Relaxed surfaces of FeCoSi2 (P21)

Miller indices refer to the conventional cell with roughly a = 8.8 Å, b = 4.4 Å, c = 4.4 Å, beta = 90.0°. A slab's termination, or an adsorbate's site, needn't be the most stable one. Unless it was free, the lattice is the bulk crystal's, which may come from another functional.

A (100) slab with Cl added as an adsorbate (ClCo8Fe8Si16), relaxed in RPBE with the first 16 atoms held:
33
Lattice="4.4779 4.4753 0 -4.4779 4.4753 0 0 0 21.8768" pbc="T T F"
Si -2.746 2.964 6.013
Si 1.732 2.964 6.013
Co -0.496 3.797 6.054
Co -0.496 8.272 6.054
Si -0.397 1.549 6.587
Si -0.397 6.024 6.587
Fe -2.698 5.172 6.829
Fe 1.78 5.172 6.829
Co -1.742 2.819 8.139
Co 2.736 2.819 8.139
Si 0.436 3.783 8.165
Si 0.436 8.258 8.165
Si -1.82 5.158 8.962
Si 2.657 5.158 8.962
Fe 0.506 1.618 9.069
Fe 0.506 6.094 9.069
Fe -0.493 3.853 10.304
Fe -0.498 8.327 10.303
Si -2.648 2.925 10.401
Si 1.83 2.921 10.413
Si -0.414 1.523 11.25
Co -2.731 5.078 11.239
Co 1.742 5.051 11.238
Si -0.432 6.013 11.215
Fe -1.776 2.892 12.506
Fe 2.71 2.939 12.554
Si 0.413 8.235 12.727
Si 0.406 3.74 12.772
Co 0.517 6.01 13.328
Si -1.696 5.17 13.373
Co 0.573 1.505 13.454
Si 2.731 5.181 13.454
Cl -0.539 1.07 15.431

A (100) slab with Cl added as an adsorbate (ClCo8Fe8Si16), relaxed in RPBE with the first 16 atoms held:
33
Lattice="4.4779 4.4753 0 -4.4779 4.4753 0 0 0 21.8768" pbc="T T F"
Si -2.746 2.964 6.013
Si 1.732 2.964 6.013
Co -0.496 3.797 6.054
Co -0.496 8.272 6.054
Si -0.397 1.549 6.587
Si -0.397 6.024 6.587
Fe -2.698 5.172 6.829
Fe 1.78 5.172 6.829
Co -1.742 2.819 8.139
Co 2.736 2.819 8.139
Si 0.436 3.783 8.165
Si 0.436 8.258 8.165
Si -1.82 5.158 8.962
Si 2.657 5.158 8.962
Fe 0.506 1.618 9.069
Fe 0.506 6.094 9.069
Fe -0.496 3.855 10.298
Fe -0.5 8.334 10.307
Si -2.654 2.92 10.411
Si 1.83 2.925 10.413
Si -0.424 1.535 11.208
Co -2.724 5.059 11.233
Si -0.419 6.018 11.234
Co 1.74 5.064 11.269
Fe -1.774 2.913 12.52
Fe 2.707 2.936 12.536
Si 0.376 3.764 12.725
Si 0.405 8.241 12.78
Co 0.511 1.549 13.32
Si -1.743 5.195 13.379
Co 0.474 6.014 13.429
Si 2.787 5.191 13.453
Cl 1.654 5.334 15.423
